Monoclinic Mg4Ag2Au4InPb from first principles

Mg4Ag2Au4InPb was derived from Mg2Ag3In (P-3m1; itself a constructed crystal) by making a 1 + 1 superlattice of In and Hg (10-10) planes ({211} on the underlying cubic axes), then replacing 66.7% of the Ag by Au in an ordered pattern, then replacing Hg by Pb.

Our DFT code relaxed the cell in r2SCAN, with our DFT code's soft PAW datasets, plane waves to 500 eV, Gaussian smearing of 0.1 eV. A copy was also relaxed with the machine-learned potential PET-OMat-S.

Computing times, on virtual CPUs of a shared Intel Xeon server
Method | k-points | One run
r2SCAN (our DFT code) | 7×6×4 | 2.3 min on 2 CPUs
r2SCAN (VASP) | 7×6×4 | not given
TM (VASP) | 7×6×4 | not given
r2SCAN+rVV10+SOC (our DFT code) | 7×6×4 | 3.5 min on 4 CPUs
HSE06 (our DFT code) | 7×6×4 | 4.5 min on 8 CPUs
PET-OMat-S | n/a | under 1 s on 1 CPU
One run is the wall time to compute the 12-atom cell from scratch, at fixed geometry with those k-points, plus any analysis of its bands, orbitals and charges, which differs between methods.

The density of states is a broadened average over interpolated bands, and can be 20% or more from the value at the Fermi level itself.

Monoclinic, P2/m (No. 10), with a = 5.874 Å, b = 4.687 Å, c = 8.287 Å, β = 90.9°
Mg 2n (0.799, 1/2, 0.169), 2m (0.184, 0, 0.334)
Ag 1a (0, 0, 0), 1f (0, 1/2, 1/2)
Au 2n (0.267, 1/2, 0.174), 2m (0.287, 0, 0.655)
Pb 1d (1/2, 0, 0)
In 1h (1/2, 1/2, 1/2)

Property | Method and value
Formation energy (eV/atom) | r2SCAN gives −0.350, PET-OMat-S gives −0.354
Volume per atom (Å³) | r2SCAN gives 19.01, PET-OMat-S gives 19.66
Bulk modulus (GPa) | PET-OMat-S gives 64
Density of states within 0.4 eV of E_F (states/eV per atom) | r2SCAN gives 0.27

It has no band gap in r2SCAN. It has none in HSE06 either.

At 0 K, PET-OMat-S finds no imaginary vibration in a supercell of 48 atoms.